Relaxed point defects in Sr2LaPt (Pnma)

Each is one defect in a periodic cell, named by the atoms that it adds and removes. Nearby atoms may have rearranged, and its site needn't be the most stable one. Unless it was free, the lattice is the bulk crystal's, which may come from another functional.

One interstitial H atom (HLa8Pt8Sr16, net moment 1.3 μB), relaxed in r2SCAN with the lattice free:
33
Lattice="-7.7206 0.0302 -7.1109 -0.025 10.9515 7.0918 15.5007 -21.9334 -14.1935" pbc="T T T"
H 8.566 -16.872 -16.552
Sr 6.553 -15.435 -16.463
Pt 4.907 -13.291 -14.38
Sr 5.197 -10.259 -13.004
Sr 12.901 -17.467 -12.903
La 7.312 -13.814 -12.933
La 11.186 -13.841 -11.985
Sr 9.072 -10.255 -11.934
Pt 6.678 -8.632 -10.814
Pt 8.773 -13.347 -10.552
Sr 6.411 -11.639 -9.436
La 4.273 -8.067 -9.395
Sr -1.313 -4.442 -9.368
La 8.139 -7.973 -8.476
Sr 2.594 -4.436 -8.481
Sr 10.275 -11.62 -8.399
Pt -2.856 -2.336 -7.272
Pt 10.563 -8.555 -7.03
La -0.427 -2.844 -5.878
Sr -2.546 0.7 -5.885
Sr 5.125 -6.499 -5.778
Sr 9.002 -6.497 -4.904
La 3.455 -2.844 -4.901
Sr 1.328 0.718 -4.852
Pt -1.009 2.4 -3.708
Pt 1.037 -2.294 -3.517
Sr -1.322 -0.673 -2.343
La -3.399 2.858 -2.285
Sr -5.221 6.503 -1.423
Sr 2.516 -0.671 -1.284
La 0.419 2.915 -1.287
Pt 2.829 2.38 0.104
Sr 1.236 4.529 2.33
